Relaxed structures from a DFT study of Ta(NMe2)5 adsorbed on bare RuAl(110)

They can include metastable forms and reference structures, such as a clean host or a free molecule. Learned potentials proposed many of the starting structures, and made any amorphous part.

A slab (Al32C10H30N5Ru32Ta), relaxed in r2SCAN+rVV10 with the first 32 atoms held:
110
Lattice="11.9071 0 0 -5.9535 8.4196 0 0 0 30" pbc="T T F"
Al 1.488 0 5
Al 4.465 0 5
Al 7.442 0 5
Al 10.419 0 5
Ru 0 2.105 5
Ru 2.977 2.105 5
Ru 5.954 2.105 5
Ru 8.93 2.105 5
Al -1.488 4.21 5
Al 1.488 4.21 5
Al 4.465 4.21 5
Al 7.442 4.21 5
Ru -2.977 6.315 5
Ru 0 6.315 5
Ru 2.977 6.315 5
Ru 5.954 6.315 5
Ru 0 0 7.105
Ru 2.977 0 7.105
Ru 5.954 0 7.105
Ru 8.93 0 7.105
Al -1.488 2.105 7.105
Al 1.488 2.105 7.105
Al 4.465 2.105 7.105
Al 7.442 2.105 7.105
Ru -2.977 4.21 7.105
Ru 0 4.21 7.105
Ru 2.977 4.21 7.105
Ru 5.954 4.21 7.105
Al -4.465 6.315 7.105
Al -1.488 6.315 7.105
Al 1.488 6.315 7.105
Al 4.465 6.315 7.105
Al 1.513 0.002 9.223
Ru -0.009 2.099 9.151
Ru 2.99 2.103 9.181
Ru 5.952 2.086 9.183
Ru 8.919 2.081 9.172
Al -1.515 4.181 9.181
Al 1.498 4.219 9.175
Al 4.481 4.22 9.171
Al 7.445 4.212 9.178
Ru 2.977 6.322 9.171
Ru 5.967 6.321 9.174
Al 1.451 8.396 9.222
Al 4.475 8.409 9.214
Al 4.464 0.003 9.28
Ru -2.932 6.336 9.268
Ru -0.056 6.312 9.256
Al 10.425 2.036 11.213
Al 4.508 2.072 11.201
Al 1.464 2.193 11.164
Al 7.445 2.153 11.214
Ru -0.019 4.191 11.23
Ru 3.041 4.239 11.241
Al -4.457 6.317 11.225
Al 1.485 6.281 11.219
Al 4.483 6.372 11.246
Ru 0.043 0.012 11.303
Ru 8.896 0.005 11.27
Ru -2.898 4.173 11.329
Ru 5.953 4.249 11.262
Ru 2.921 0.157 11.645
Al -1.605 6.413 11.631
Ru 5.99 0.02 11.663
H 0.082 4.461 13.077
N -2.051 5.033 13.118
H 3.879 3.719 13.325
H -5.627 8.16 13.434
H 5.651 3.777 13.467
H 2.377 7.225 13.604
N 2.272 0.558 13.736
H 0.708 1.98 13.725
H 2.322 2.693 13.733
C -0.892 4.336 13.656
N 6.598 -0.001 13.783
Ta 4.449 0.375 13.824
H 8.453 1.028 13.779
H -1.095 3.274 13.833
H 7.853 5.235 13.77
H 7.037 2.079 13.948
H 0.892 6.313 13.901
C 4.707 3.552 14.036
H -4.396 7.014 14.04
C 1.729 1.869 14.116
C 1.418 7.233 14.15
C -4.734 8.038 14.102
C 7.45 1.114 14.231
C -3.081 4.951 14.164
H 8.733 3.911 14.509
N 4.704 2.223 14.595
H -0.589 4.774 14.618
H 4.622 4.318 14.815
H -2.821 5.586 15.02
H -5.119 8.233 15.115
H 1.672 1.96 15.212
H 1.666 7.241 15.221
H 7.574 1.081 15.324
H -0.101 6.384 15.64
N -1.726 7.729 15.559
C 5.093 2.304 16.008
H 2.555 0.481 16.137
H 6.025 2.872 16.115
C -0.835 6.845 16.283
H 5.253 1.316 16.433
C -2.801 8.063 16.483
H 4.321 2.819 16.595
H -3.466 7.206 16.668
H -1.401 6.04 16.775
H -0.299 7.384 17.083
H -2.376 8.35 17.457

A slab (Al32C10H30N5Ru32Ta), relaxed in r2SCAN+rVV10 with the first 32 atoms held:
110
Lattice="11.9071 0 0 -5.9535 8.4196 0 0 0 30" pbc="T T F"
Al 1.488 0 5
Al 4.465 0 5
Al 7.442 0 5
Al 10.419 0 5
Ru 0 2.105 5
Ru 2.977 2.105 5
Ru 5.954 2.105 5
Ru 8.93 2.105 5
Al -1.488 4.21 5
Al 1.488 4.21 5
Al 4.465 4.21 5
Al 7.442 4.21 5
Ru -2.977 6.315 5
Ru 0 6.315 5
Ru 2.977 6.315 5
Ru 5.954 6.315 5
Ru 0 0 7.105
Ru 2.977 0 7.105
Ru 5.954 0 7.105
Ru 8.93 0 7.105
Al -1.488 2.105 7.105
Al 1.488 2.105 7.105
Al 4.465 2.105 7.105
Al 7.442 2.105 7.105
Ru -2.977 4.21 7.105
Ru 0 4.21 7.105
Ru 2.977 4.21 7.105
Ru 5.954 4.21 7.105
Al -4.465 6.315 7.105
Al -1.488 6.315 7.105
Al 1.488 6.315 7.105
Al 4.465 6.315 7.105
Al 1.492 0 9.194
Al 4.466 0.002 9.223
Al 7.437 0.001 9.199
Ru -0.008 2.104 9.181
Ru 2.977 2.104 9.193
Ru 5.953 2.105 9.193
Ru 8.938 2.105 9.181
Al -1.487 4.214 9.183
Al 1.493 4.209 9.199
Al 4.464 4.207 9.223
Al 7.438 4.21 9.194
Ru -2.976 6.318 9.188
Ru -0.001 6.317 9.19
Ru 2.978 6.312 9.19
Ru 5.953 6.311 9.188
Al 4.464 8.415 9.183
Al 1.466 2.108 11.241
Al 7.464 2.102 11.242
Ru 5.985 0.009 11.344
Al -1.488 2.105 11.29
Al 4.465 2.104 11.274
Ru -2.956 4.214 11.273
Ru -0.025 4.212 11.28
Ru 2.945 4.2 11.344
Ru 5.985 4.213 11.329
Al -4.465 6.314 11.265
Al -1.489 6.338 11.275
Al 1.488 6.314 11.258
Al 4.465 6.291 11.276
Ru -3.009 8.415 11.329
Ru 3.002 8.417 11.28
Ru 5.932 8.415 11.273
H 6.445 0.037 13.288
H 2.482 4.16 13.286
H 6.16 4.395 13.507
H -3.184 8.21 13.491
H 1.984 1.335 13.935
H 6.938 2.847 13.947
H 4.108 4.59 13.978
H -1.136 8.016 13.972
C 3.077 4.392 14.241
C -0.106 8.215 14.239
C 2.288 0.375 14.338
C 6.635 3.806 14.354
H 0.895 3.096 14.641
H 7.531 4.385 14.617
H 2.606 5.317 14.603
H 0.367 7.289 14.596
H -4.561 8.211 14.594
H 8.026 1.09 14.664
N 5.976 0.874 15.171
N 2.942 3.307 15.164
N 3.182 0.538 15.446
C 7.374 1.013 15.55
C 1.541 3.166 15.532
N 5.736 3.64 15.458
H 5.228 5.706 15.492
H -2.259 6.893 15.475
Ta 4.457 2.09 15.819
H 7.706 0.13 16.113
H 1.378 2.276 16.138
H 1.206 4.046 16.099
H 7.533 1.899 16.163
C 5.547 4.899 16.166
C -2.585 7.697 16.151
H 6.491 5.218 16.63
H -3.531 7.374 16.607
H 4.794 4.796 16.949
H -1.837 7.798 16.938
N 4.447 2.087 17.794
H 2.425 1.547 17.97
H 6.468 2.623 17.995
C 3.275 1.806 18.601
C 5.611 2.363 18.615
H 5.878 1.491 19.227
H 2.999 2.674 19.214
H 3.462 0.963 19.28
H 5.417 3.202 19.297

A slab (Al32C10H30N5Ru32Ta), relaxed in r2SCAN+rVV10 with the first 32 atoms held:
110
Lattice="11.9071 0 0 -5.9535 8.4196 0 0 0 30" pbc="T T F"
Al 1.488 0 5
Al 4.465 0 5
Al 7.442 0 5
Al 10.419 0 5
Ru 0 2.105 5
Ru 2.977 2.105 5
Ru 5.954 2.105 5
Ru 8.93 2.105 5
Al -1.488 4.21 5
Al 1.488 4.21 5
Al 4.465 4.21 5
Al 7.442 4.21 5
Ru -2.977 6.315 5
Ru 0 6.315 5
Ru 2.977 6.315 5
Ru 5.954 6.315 5
Ru 0 0 7.105
Ru 2.977 0 7.105
Ru 5.954 0 7.105
Ru 8.93 0 7.105
Al -1.488 2.105 7.105
Al 1.488 2.105 7.105
Al 4.465 2.105 7.105
Al 7.442 2.105 7.105
Ru -2.977 4.21 7.105
Ru 0 4.21 7.105
Ru 2.977 4.21 7.105
Ru 5.954 4.21 7.105
Al -4.465 6.315 7.105
Al -1.488 6.315 7.105
Al 1.488 6.315 7.105
Al 4.465 6.315 7.105
Al 4.463 0 9.206
Al 7.457 0.006 9.241
Al 10.403 0.004 9.226
Ru -0.003 2.11 9.192
Ru 2.976 2.105 9.171
Ru 5.956 2.1 9.191
Ru 8.931 2.105 9.195
Al -1.503 4.205 9.24
Al 1.49 4.211 9.206
Al 4.469 4.211 9.193
Al 7.458 4.206 9.226
Ru -2.985 6.3 9.175
Ru 0 6.315 9.18
Ru 2.984 6.33 9.175
Ru 5.953 6.315 9.202
Al -4.469 8.418 9.193
Al 10.413 2.043 11.224
Al 1.471 2.135 11.244
Al 4.481 2.075 11.243
Al 7.448 2.168 11.222
Al -4.418 6.301 11.246
Al 1.531 6.253 11.188
Al 4.417 6.328 11.246
Al -1.531 6.376 11.187
Ru 2.95 0.036 11.278
Ru -0.026 4.231 11.332
Ru 3.003 4.173 11.278
Ru 5.96 4.25 11.31
Ru 0.026 8.398 11.333
Ru 5.945 8.379 11.31
Ru 8.823 0.071 11.581
Ru -2.87 4.141 11.581
H 6.798 4.422 13.072
H 5.095 8.208 13.069
H 6.194 0.607 13.238
H -0.243 3.627 13.244
H -0.565 5.44 13.39
H 0.552 7.209 13.376
H 0.743 0.658 13.457
H 5.203 3.541 13.462
N 8.211 0.014 13.687
N -2.266 4.207 13.689
C 11.658 0.341 13.834
C 6.192 3.866 13.838
C -0.82 4.438 13.761
C 0.81 8.21 13.753
Ta 8.93 2.11 14.024
H -2.558 6.281 14.027
H 2.534 6.359 14.035
N -1.009 1.455 14.359
N 6.961 2.76 14.366
C -2.846 5.317 14.468
H 7.978 5.273 14.492
C 2.829 7.323 14.472
H 3.913 7.359 14.496
H 5.965 4.616 14.613
H 5.925 8.011 14.611
H -0.443 4.408 14.79
H 0.429 8.236 14.78
H 5.199 1.77 14.97
H 0.758 2.444 14.953
C -0.148 2.013 15.402
C 6.107 2.202 15.414
H -2.47 5.289 15.5
H 2.453 7.359 15.504
H 6.621 1.435 15.988
H -0.658 2.78 15.978
H 0.189 1.229 16.093
N 8.935 2.11 16.071
H 5.772 2.986 16.106
H 10.008 0.317 16.36
H 7.865 3.904 16.363
C 9.473 1.071 16.93
C 8.4 3.15 16.931
H 8.657 0.573 17.476
H 9.218 3.646 17.476
H 10.152 1.484 17.689
H 7.722 2.737 17.691

A slab (Al32C10H30N5Ru32Ta), relaxed in r2SCAN+rVV10 with the first 32 atoms held:
110
Lattice="11.9071 0 0 -5.9535 8.4196 0 0 0 30" pbc="T T F"
Al 1.488 0 5
Al 4.465 0 5
Al 7.442 0 5
Al 10.419 0 5
Ru 0 2.105 5
Ru 2.977 2.105 5
Ru 5.954 2.105 5
Ru 8.93 2.105 5
Al -1.488 4.21 5
Al 1.488 4.21 5
Al 4.465 4.21 5
Al 7.442 4.21 5
Ru -2.977 6.315 5
Ru 0 6.315 5
Ru 2.977 6.315 5
Ru 5.954 6.315 5
Ru 0 0 7.105
Ru 2.977 0 7.105
Ru 5.954 0 7.105
Ru 8.93 0 7.105
Al -1.488 2.105 7.105
Al 1.488 2.105 7.105
Al 4.465 2.105 7.105
Al 7.442 2.105 7.105
Ru -2.977 4.21 7.105
Ru 0 4.21 7.105
Ru 2.977 4.21 7.105
Ru 5.954 4.21 7.105
Al -4.465 6.315 7.105
Al -1.488 6.315 7.105
Al 1.488 6.315 7.105
Al 4.465 6.315 7.105
Al 4.454 0.004 9.172
Al 7.442 0.003 9.181
Ru 0.003 2.112 9.189
Ru 2.976 2.121 9.189
Ru 5.939 2.115 9.174
Ru 8.939 2.107 9.183
Al 1.476 4.209 9.243
Al 4.452 4.219 9.238
Al 7.468 4.201 9.236
Ru -2.966 6.289 9.191
Ru -0.015 6.303 9.181
Ru 2.98 6.318 9.179
Ru 5.959 6.303 9.191
Al -4.465 8.411 9.191
Al 4.471 8.407 9.217
Al -1.48 4.196 9.255
Ru 5.904 0.035 11.245
Al -1.461 2.103 11.214
Al 1.473 2.084 11.221
Al 7.423 2.131 11.172
Al -4.431 6.302 11.233
Al -1.487 6.264 11.229
Al 1.471 6.36 11.164
Ru 3.018 0.01 11.26
Ru 8.89 0.012 11.309
Al 4.446 2.179 11.296
Ru 5.989 4.229 11.311
Al 4.449 6.295 11.275
Ru 5.971 8.374 11.313
Ru 2.902 4.227 11.372
Ru 8.969 4.148 11.582
Ru 0.013 4.195 11.603
H 8.428 0.989 12.989
H 11.409 0.387 13.192
H 2.615 4.985 13.186
H 6.576 4.165 13.5
H 0.976 6.729 13.47
H 1.304 0.206 13.553
H 2.155 3.269 13.692
N 8.69 4.321 13.72
N 0.546 4.641 13.67
C 1.96 4.324 13.846
H -4.227 6.185 13.833
H -2.475 6.317 13.856
H 3.261 8.046 13.924
C 0.321 0.513 13.955
C 8.743 0.624 14
H 7.401 2.645 13.952
Ta -1.187 3.243 14.04
H -0.65 6.362 14.031
C 7.411 3.718 14.1
C 0.384 6.039 14.098
C -3.305 5.708 14.203
N 0.364 1.869 14.438
H 7.787 0.474 14.531
N 9.6 1.581 14.642
H 6.025 8.196 14.735
H 2.331 4.603 14.845
H 2.349 1.581 15.124
H 7.158 3.93 15.149
H 0.732 6.187 15.123
H -3.336 5.739 15.297
C 1.354 1.884 15.497
N -1.209 4.04 15.915
H 4.288 8.396 15.879
C 9.894 1.016 15.958
H 1.454 2.861 15.956
H 0.795 4.638 16.231
H 1.091 1.167 16.292
H 8.698 3.444 16.25
H 10.653 1.59 16.482
H 8.986 0.994 16.578
C -0.155 4.579 16.749
C -2.39 3.935 16.764
H -2.721 4.926 17.107
H -0.409 5.584 17.118
H -0.009 3.943 17.635
H -2.16 3.354 17.667

A slab (Al32C10H30N5Ru32Ta), relaxed in r2SCAN+rVV10 with the first 32 atoms held:
110
Lattice="11.9071 0 0 -5.9535 8.4196 0 0 0 30" pbc="T T F"
Al 1.488 0 5
Al 4.465 0 5
Al 7.442 0 5
Al 10.419 0 5
Ru 0 2.105 5
Ru 2.977 2.105 5
Ru 5.954 2.105 5
Ru 8.93 2.105 5
Al -1.488 4.21 5
Al 1.488 4.21 5
Al 4.465 4.21 5
Al 7.442 4.21 5
Ru -2.977 6.315 5
Ru 0 6.315 5
Ru 2.977 6.315 5
Ru 5.954 6.315 5
Ru 0 0 7.105
Ru 2.977 0 7.105
Ru 5.954 0 7.105
Ru 8.93 0 7.105
Al -1.488 2.105 7.105
Al 1.488 2.105 7.105
Al 4.465 2.105 7.105
Al 7.442 2.105 7.105
Ru -2.977 4.21 7.105
Ru 0 4.21 7.105
Ru 2.977 4.21 7.105
Ru 5.954 4.21 7.105
Al -4.465 6.315 7.105
Al -1.488 6.315 7.105
Al 1.488 6.315 7.105
Al 4.465 6.315 7.105
Ru -0.005 2.099 9.139
Al 1.502 0.005 9.228
Ru 2.989 2.105 9.174
Ru 5.945 2.095 9.173
Ru 8.922 2.089 9.184
Al -1.512 4.202 9.188
Al 1.489 4.221 9.177
Al 4.474 4.223 9.187
Al 7.467 4.22 9.219
Ru -0.041 6.319 9.243
Ru 2.979 6.33 9.172
Ru 5.963 6.317 9.172
Al 1.454 8.407 9.213
Al 4.484 8.412 9.216
Al 4.473 0.013 9.275
Ru -2.932 6.352 9.27
Al 1.458 2.175 11.149
Al 10.435 2.025 11.2
Al 4.495 2.093 11.215
Al 7.416 2.118 11.18
Ru -0.012 4.166 11.235
Ru 2.998 4.237 11.241
Al -4.457 6.304 11.191
Al 1.47 6.264 11.22
Ru 5.923 4.231 11.283
Al 4.488 6.34 11.262
Ru -5.907 8.418 11.335
Ru 2.95 8.367 11.258
Ru 8.957 4.114 11.466
Al -1.544 6.436 11.494
Ru 6.013 0.02 11.641
Ru 2.935 0.157 11.627
H 9.03 2.756 12.409
N -1.978 5.197 13.05
H 5.968 3.363 13.234
H -0.032 4.334 13.305
H 0.248 0.236 13.428
C -3.301 4.94 13.384
H -3.949 5.804 13.482
H 8.617 0.679 13.621
H 0.96 2.285 13.638
N 2.32 0.658 13.704
H 2.66 2.775 13.731
H 2.167 6.833 13.656
Ta 4.523 0.384 13.79
C -1.008 4.439 13.836
N 0.686 8.341 13.751
H 7.364 1.915 13.88
H -4.717 7.251 13.919
H 0.525 6.256 13.983
C 7.656 0.901 14.132
C 1.938 2.036 14.076
H -1.382 3.44 14.078
H 4.621 4.228 14.052
C -4.828 8.317 14.052
C 5.404 3.467 14.184
H 8.439 4.212 14.177
C 1.228 7.052 14.184
N 4.848 2.196 14.602
H -0.785 4.98 14.764
H 6.116 3.844 14.934
H 0.81 0.092 15.09
H 7.858 0.853 15.215
H 1.831 2.114 15.167
H -3.432 6.688 15.216
H 1.464 7.063 15.255
N -1.573 7.64 15.464
C 4.379 2.369 15.978
H 3.715 3.241 16.048
C -2.692 6.884 15.979
H 6.172 0.008 16.268
H 3.829 1.497 16.329
H -2.361 5.911 16.376
C -0.594 7.753 16.531
H 5.226 2.545 16.656
H -0.169 6.775 16.804
H -3.187 7.413 16.811
H -1.071 8.154 17.439

A slab (Al32C10H30N5Ru32Ta), relaxed in rev-vdW-DF2 with the first 32 atoms held:
110
Lattice="11.9714 0 0 -5.9857 8.465 0 0 0 30.162" pbc="T T F"
Al 1.496 0 5.027
Al 4.489 0 5.027
Al 7.482 0 5.027
Al 10.475 0 5.027
Ru 0 2.116 5.027
Ru 2.993 2.116 5.027
Ru 5.986 2.116 5.027
Ru 8.978 2.116 5.027
Al -1.496 4.233 5.027
Al 1.496 4.233 5.027
Al 4.489 4.233 5.027
Al 7.482 4.233 5.027
Ru -2.993 6.349 5.027
Ru 0 6.349 5.027
Ru 2.993 6.349 5.027
Ru 5.986 6.349 5.027
Ru 0 0 7.143
Ru 2.993 0 7.143
Ru 5.986 0 7.143
Ru 8.978 0 7.143
Al -1.496 2.116 7.143
Al 1.496 2.116 7.143
Al 4.489 2.116 7.143
Al 7.482 2.116 7.143
Ru -2.993 4.233 7.143
Ru 0 4.233 7.143
Ru 2.993 4.233 7.143
Ru 5.986 4.233 7.143
Al -4.489 6.349 7.143
Al -1.496 6.349 7.143
Al 1.496 6.349 7.143
Al 4.489 6.349 7.143
Al 4.491 0.001 9.248
Ru -0.003 2.121 9.241
Ru 2.993 2.116 9.218
Ru 5.989 2.112 9.24
Ru 8.98 2.116 9.248
Al 1.496 4.233 9.247
Al 4.494 4.234 9.233
Ru -3 6.334 9.225
Ru 5.986 6.348 9.249
Ru 0.001 6.35 9.226
Ru 3 6.365 9.225
Al -4.494 8.464 9.233
Al 7.503 0.007 9.285
Al 10.454 0.005 9.276
Al -1.517 4.226 9.283
Al 7.504 4.228 9.276
Ru 2.967 0.033 11.319
Al 1.484 2.147 11.322
Al 4.501 2.087 11.321
Al 10.474 2.051 11.308
Al 7.486 2.185 11.304
Ru 3.019 4.201 11.32
Ru 5.983 4.275 11.347
Al -4.441 6.326 11.326
Al 1.532 6.29 11.264
Al -1.531 6.409 11.262
Al 4.441 6.37 11.326
Ru 5.988 8.422 11.346
Ru -0.023 4.245 11.364
Ru 0.025 8.454 11.368
Ru 8.869 0.075 11.642
Ru -2.882 4.16 11.642
H 6.777 4.4 13.128
H 5.163 8.28 13.12
H 6.244 0.528 13.314
H -0.256 3.76 13.322
H 0.786 0.699 13.526
H -0.644 5.566 13.519
H 0.623 7.179 13.505
H 5.192 3.487 13.562
N -2.313 4.266 13.758
N 2.305 8.458 13.759
C -0.217 0.382 13.892
C 6.19 3.832 13.915
C -0.871 4.54 13.861
C 0.86 8.202 13.853
Ta 8.986 2.127 14.069
H -2.676 6.346 14.057
H 2.638 6.376 14.083
N -0.991 1.499 14.403
N 6.994 2.741 14.435
H 7.944 5.293 14.535
C -2.938 5.372 14.516
C 2.913 7.351 14.531
H 4.003 7.414 14.551
H 5.968 4.591 14.696
H 5.983 8.096 14.683
H -0.51 4.492 14.905
H 0.492 8.249 14.894
H 0.769 2.527 14.99
H 5.251 1.72 15.083
C -0.134 2.075 15.446
C 6.168 2.173 15.508
H -2.565 5.379 15.558
H 2.539 7.364 15.573
H -0.66 2.838 16.028
H 0.225 1.293 16.14
H 6.711 1.414 16.08
N 9.008 2.133 16.132
H 5.831 2.962 16.207
H 10.091 0.332 16.41
H 7.926 3.931 16.429
C 9.552 1.089 16.987
C 8.483 3.18 16.995
H 8.734 0.583 17.541
H 9.314 3.693 17.523
H 10.238 1.504 17.753
H 7.82 2.768 17.781

A slab (Al32C10H30N5Ru32Ta), relaxed in vdW-DF2 with the first 32 atoms held:
110
Lattice="12.2309 0 0 -6.1155 8.6486 0 0 0 30.816" pbc="T T F"
Al 1.528 0 5.136
Al 4.586 0 5.136
Al 7.644 0 5.136
Al 10.702 0 5.136
Ru 0 2.162 5.136
Ru 3.058 2.162 5.136
Ru 6.116 2.162 5.136
Ru 9.173 2.162 5.136
Al -1.529 4.324 5.136
Al 1.529 4.324 5.136
Al 4.586 4.324 5.136
Al 7.644 4.324 5.136
Ru -3.058 6.487 5.136
Ru 0 6.487 5.136
Ru 3.058 6.487 5.136
Ru 6.116 6.487 5.136
Ru 0 0 7.298
Ru 3.058 0 7.298
Ru 6.116 0 7.298
Ru 9.173 0 7.298
Al -1.528 2.162 7.298
Al 1.529 2.162 7.298
Al 4.586 2.162 7.298
Al 7.644 2.162 7.298
Ru -3.058 4.324 7.298
Ru 0 4.324 7.298
Ru 3.058 4.324 7.298
Ru 6.116 4.324 7.298
Al -4.586 6.487 7.298
Al -1.528 6.487 7.298
Al 1.529 6.487 7.298
Al 4.586 6.487 7.298
Al 1.526 0 9.433
Al 4.592 0 9.443
Ru 0.002 2.163 9.437
Ru 3.053 2.162 9.436
Ru 6.114 2.161 9.436
Ru 9.176 2.161 9.427
Al -1.525 4.327 9.43
Al 1.527 4.327 9.436
Al 4.589 4.323 9.44
Al 7.64 4.324 9.433
Ru -3.057 6.488 9.436
Ru 0 6.491 9.444
Ru 3.057 6.487 9.438
Ru 6.115 6.484 9.434
Al 1.524 8.648 9.446
Al 4.589 8.648 9.428
Ru 3.048 0.005 11.578
Ru 12.227 0.004 11.583
Al -1.53 2.172 11.59
Al 1.523 2.165 11.621
Al 4.582 2.167 11.59
Al 7.657 2.151 11.57
Ru -3.056 4.328 11.569
Ru -0.004 4.328 11.59
Ru 3.05 4.321 11.583
Ru 6.125 4.319 11.601
Al -4.59 6.497 11.595
Al -1.534 6.491 11.613
Al 1.532 6.487 11.614
Al 4.593 6.47 11.596
Ru -0.003 8.642 11.623
Ru 3.075 8.647 11.576
H 6.185 0.261 13.938
H 6.419 4.179 14.136
H 3.235 8.538 14.309
H 8.153 4.378 14.465
H 4.993 8.645 14.523
H 5.833 1.823 14.712
H -0.968 3.96 14.651
C 5.991 0.771 14.922
C 7.169 4.405 14.935
C 4.046 8.386 15.029
H -0.842 2.277 15.18
H 1.272 7.19 15.185
H 5.056 0.33 15.299
H 6.96 5.438 15.258
H 4.097 7.31 15.263
C -0.992 3.294 15.53
N 7.103 0.564 15.844
H -2.398 5.516 15.787
H 4.947 3.42 16.045
N 7.092 3.463 16.043
C 1.104 7.759 16.112
N 9.949 0.545 16.231
H -0.143 3.578 16.171
N -2.27 3.425 16.257
Ta 8.482 1.983 16.571
H 0.169 7.384 16.554
H -0.198 0.617 16.726
C 5.793 3.588 16.73
C -2.428 4.842 16.656
H 1.922 7.552 16.8
H 5.676 4.601 17.145
C 11.065 0.345 17.173
H -3.368 5 17.183
H -1.601 5.138 17.32
H 5.712 2.871 17.548
H 5.015 7.935 17.469
H 10.929 0.943 18.075
H 6.764 0.413 18.567
N 8.275 1.904 18.574
H 9.749 3.363 19.021
C 7.341 1.002 19.276
C 9.037 2.722 19.536
H 7.888 0.316 19.939
H 6.641 1.578 19.898
H 8.363 3.353 20.131
H 9.593 2.079 20.233

A slab (Al32C10H30N5Ru32Ta), relaxed in rev-vdW-DF2 with the first 32 atoms held:
110
Lattice="11.9714 0 0 -5.9857 8.465 0 0 0 30.162" pbc="T T F"
Al 1.496 0 5.027
Al 4.489 0 5.027
Al 7.482 0 5.027
Al 10.475 0 5.027
Ru 0 2.116 5.027
Ru 2.993 2.116 5.027
Ru 5.986 2.116 5.027
Ru 8.978 2.116 5.027
Al -1.496 4.233 5.027
Al 1.496 4.233 5.027
Al 4.489 4.233 5.027
Al 7.482 4.233 5.027
Ru -2.993 6.349 5.027
Ru 0 6.349 5.027
Ru 2.993 6.349 5.027
Ru 5.986 6.349 5.027
Ru 0 0 7.143
Ru 2.993 0 7.143
Ru 5.986 0 7.143
Ru 8.978 0 7.143
Al -1.496 2.116 7.143
Al 1.496 2.116 7.143
Al 4.489 2.116 7.143
Al 7.482 2.116 7.143
Ru -2.993 4.233 7.143
Ru 0 4.233 7.143
Ru 2.993 4.233 7.143
Ru 5.986 4.233 7.143
Al -4.489 6.349 7.143
Al -1.496 6.349 7.143
Al 1.496 6.349 7.143
Al 4.489 6.349 7.143
Ru -0.003 2.112 9.185
Ru 3.005 2.113 9.222
Ru 5.974 2.105 9.225
Ru 8.969 2.101 9.236
Al -1.525 4.226 9.233
Al 1.5 4.245 9.217
Al 4.496 4.245 9.224
Ru 2.995 6.368 9.219
Ru 5.994 6.351 9.216
Al 1.515 0.004 9.274
Al 4.496 0.012 9.334
Al 7.512 4.242 9.262
Ru -2.946 6.386 9.322
Ru -0.041 6.356 9.291
Al 1.453 8.454 9.257
Al 4.511 8.46 9.252
Al 1.471 2.185 11.225
Al 10.501 2.041 11.272
Al 4.511 2.103 11.295
Al 7.449 2.127 11.258
Ru -0.005 4.197 11.267
Ru 3.017 4.266 11.284
Ru 5.952 4.256 11.315
Al -4.481 6.34 11.26
Al 1.477 6.305 11.299
Al 4.512 6.376 11.345
Ru 2.97 8.413 11.292
Ru -5.946 8.463 11.37
Ru 9.003 4.13 11.525
Al -1.556 6.464 11.576
Ru 6.041 0.019 11.715
Ru 2.945 0.149 11.696
H 9.088 2.767 12.481
N -2.013 5.213 13.133
H 5.916 3.372 13.314
H -0.062 4.348 13.378
H 0.249 0.192 13.498
C -3.341 4.944 13.457
H -4.006 5.806 13.549
H 8.645 0.702 13.714
H 0.945 2.27 13.697
H 2.19 6.888 13.717
N 2.324 0.646 13.778
H 2.655 2.774 13.784
N 0.682 8.384 13.832
Ta 4.534 0.368 13.875
C -1.035 4.462 13.926
H 7.366 1.933 13.958
H -4.727 7.265 14.015
C 1.932 2.028 14.14
H 0.544 6.283 14.055
C -4.852 8.339 14.138
C 7.672 0.916 14.221
H -1.41 3.457 14.182
H 4.595 4.23 14.191
C 5.386 3.46 14.294
H 8.46 4.207 14.252
C 1.243 7.094 14.256
N 4.837 2.184 14.714
H -0.806 5.017 14.855
H 6.125 3.833 15.033
H 0.815 0.078 15.183
H 1.823 2.116 15.239
H 7.862 0.877 15.316
H -3.453 6.699 15.308
H 1.49 7.102 15.334
N -1.59 7.669 15.562
C 4.376 2.35 16.099
C -2.709 6.902 16.076
H 3.701 3.225 16.176
H 0.219 8.448 16.364
H 3.833 1.468 16.457
H -2.367 5.923 16.475
C -0.597 7.764 16.624
H 5.233 2.538 16.775
H -0.169 6.774 16.882
H -3.209 7.429 16.917
H -1.071 8.154 17.549
